Relaxed crystal structures

Bi4V2O11 (P21/c), relaxed in r2SCAN:
{"group": "P2_1/c", "cell": {"a": 8.013, "b": 11.344, "c": 5.701, "beta": 108.53}, "sites": [["Bi", "4e", 0.3385, 0.1267, 0.4814], ["Bi", "4e", 0.339, 0.6256, 0.3877], ["V", "4e", 0.0184, 0.6139, 0.7243], ["O", "2a", 0, 0, 0], ["O", "4e", 0.1136, 0.7256, 0.629], ["O", "4e", 0.1632, 0.5551, 0.9838], ["O", "4e", 0.1884, 0.1523, 0.774], ["O", "4e", 0.4924, 0.7465, 0.241], ["O", "4e", 0.4946, 0.5059, 0.7468]]}

Bi2O3 (P21/c), relaxed in r2SCAN:
{"group": "P2_1/c", "cell": {"a": 5.869, "b": 8.224, "c": 7.514, "beta": 112.93}, "sites": [["Bi", "4e", 0.5239, 0.1822, 0.3624], ["Bi", "4e", 0.0412, 0.0418, 0.777], ["O", "4e", 0.777, 0.3036, 0.7085], ["O", "4e", 0.235, 0.0478, 0.127], ["O", "4e", 0.2679, 0.0287, 0.509]]}

Bi2PdO4 (P4/ncc), relaxed in r2SCAN:
{"group": "P4/ncc", "origin": 2, "cell": {"a": 8.654, "c": 5.948}, "sites": [["Bi", "8f", -0.0787, 0.0787, 0.25], ["Pd", "4c", 0.25, 0.25, 0.0811], ["O", "16g", 0.0432, 0.3594, 0.0879]]}

Bi2NiO4 (P4/ncc), relaxed in r2SCAN:
{"group": "P4/ncc", "origin": 2, "cell": {"a": 8.299, "c": 5.924}, "sites": [["Bi", "8f", -0.0836, 0.0836, 0.25], ["Ni", "4c", 0.25, 0.25, 0.0789], ["O", "16g", 0.0502, 0.3531, 0.0861]]}

Bi2NiO4 (P4/ncc), relaxed in HSE06:
{"group": "P4/ncc", "origin": 2, "cell": {"a": 8.333, "c": 5.933}, "sites": [["Bi", "8f", -0.0809, 0.0809, 0.25], ["Ni", "4c", 0.25, 0.25, 0.0783], ["O", "16g", 0.0513, 0.3551, 0.0847]]}

Bi12SiO20 (I23), relaxed in r2SCAN:
{"group": "I23", "cell": {"a": 10.147}, "sites": [["Bi", "24f", 0.1759, 0.3178, 0.0162], ["Si", "2a", 0, 0, 0], ["O", "24f", 0.1333, 0.2503, 0.4864], ["O", "8c", 0.1972, 0.1972, 0.1972], ["O", "8c", 0.9061, 0.9061, 0.9061]]}

Bi12HfO20 (I23), relaxed in r2SCAN:
{"group": "I23", "cell": {"a": 10.263}, "sites": [["Bi", "24f", 0.177, 0.3195, 0.0136], ["Hf", "2a", 0, 0, 0], ["O", "24f", 0.1341, 0.2465, 0.4865], ["O", "8c", 0.1853, 0.1853, 0.1853], ["O", "8c", 0.8898, 0.8898, 0.8898]]}

Bi12TiO20 (I23), relaxed in r2SCAN:
{"group": "I23", "cell": {"a": 10.216}, "sites": [["Bi", "24f", 0.1769, 0.3189, 0.0159], ["Ti", "2a", 0, 0, 0], ["O", "24f", 0.1333, 0.2478, 0.4875], ["O", "8c", 0.1933, 0.1933, 0.1933], ["O", "8c", 0.8967, 0.8967, 0.8967]]}

Bi12SnO20 (I23), relaxed in r2SCAN:
{"group": "I23", "cell": {"a": 10.26}, "sites": [["Bi", "24f", 0.1767, 0.3198, 0.0153], ["Sn", "2a", 0, 0, 0], ["O", "24f", 0.1339, 0.2455, 0.488], ["O", "8c", 0.1888, 0.1888, 0.1888], ["O", "8c", 0.8894, 0.8894, 0.8894]]}

Bi12ZrO20 (I23), relaxed in r2SCAN:
{"group": "I23", "cell": {"a": 10.266}, "sites": [["Bi", "24f", 0.1769, 0.3195, 0.0131], ["Zr", "2a", 0, 0, 0], ["O", "24f", 0.1342, 0.2463, 0.4863], ["O", "8c", 0.1838, 0.1838, 0.1838], ["O", "8c", 0.8888, 0.8888, 0.8888]]}

Bi12HfO20 (R3), relaxed in r2SCAN:
{"group": "R3", "cell": {"a": 14.49, "c": 9.518}, "sites": [["Hf", "3a", 0, 0, 0.0303], ["Bi", "9b", 0.1883, 0.9048, -0.0127], ["Bi", "9b", 0.8017, 0.1006, 0.0119], ["Bi", "9b", 0.5366, 0.1734, 0.0001], ["Bi", "9b", 0.4577, 0.8257, 0.0073], ["O", "3a", 0, 0, 0.2659], ["O", "3a", 0, 0, 0.6494], ["O", "9b", 0.2551, 0.9229, 0.7742], ["O", "9b", 0.7433, 0.0783, 0.2244], ["O", "9b", 0.5461, 0.2084, 0.2328], ["O", "9b", 0.4576, 0.8158, 0.772], ["O", "9b", 0.5427, 0.1642, 0.7432], ["O", "9b", 0.4708, 0.862, 0.2864]]}

Bi12HfO20 (P1), relaxed in r2SCAN:
{"group": "P1", "cell": {"a": 9.041, "b": 8.738, "c": 8.958, "alpha": 107.91, "beta": 111.73, "gamma": 107.82}, "sites": [["Hf", "1a", 0.3508, 0.1857, 0.5005], ["Bi", "1a", 0.0516, 0.0217, 0.0125], ["Bi", "1a", 0.2025, 0.4875, 0.3541], ["Bi", "1a", 0.5139, 0.3765, 0.2035], ["Bi", "1a", 0.7017, 0.8634, 0.5204], ["Bi", "1a", 0.8336, 0.5107, 0.703], ["Bi", "1a", 0.5083, 0.7104, 0.8553], ["Bi", "1a", 0.3195, 0.8052, 0.1656], ["Bi", "1a", 0.7932, 0.1458, 0.3046], ["Bi", "1a", 0.1547, 0.3172, 0.7805], ["Bi", "1a", 0.6595, 0.1649, 0.8631], ["Bi", "1a", 0.1638, 0.8597, 0.6514], ["Bi", "1a", 0.8707, 0.676, 0.1498], ["O", "1a", 0.7272, 0.6295, 0.4085], ["O", "1a", 0.6116, 0.3795, 0.7182], ["O", "1a", 0.3907, 0.7362, 0.6254], ["O", "1a", 0.2206, 0.3254, 0.5833], ["O", "1a", 0.3584, 0.613, 0.2535], ["O", "1a", 0.6347, 0.2628, 0.3493], ["O", "1a", 0.7231, 0.3863, 0.097], ["O", "1a", 0.3559, 0.1133, 0.7179], ["O", "1a", 0.0858, 0.7153, 0.3778], ["O", "1a", 0.2632, 0.6193, 0.8696], ["O", "1a", 0.6318, 0.8865, 0.2678], ["O", "1a", 0.8886, 0.2654, 0.6262], ["O", "1a", 0.3704, 0.344, 0.3646], ["O", "1a", -0.0111, -0.0122, 0.6085], ["O", "1a", -0.0097, 0.5917, -0.0007], ["O", "1a", 0.5806, -0.0013, -0.0047], ["O", "1a", 0.8007, 0.7919, 0.8283], ["O", "1a", 0.0925, -0.0103, 0.2474], ["O", "1a", -0.0442, 0.2069, 0.0466], ["O", "1a", 0.4376, 0.0041, 0.4463]]}
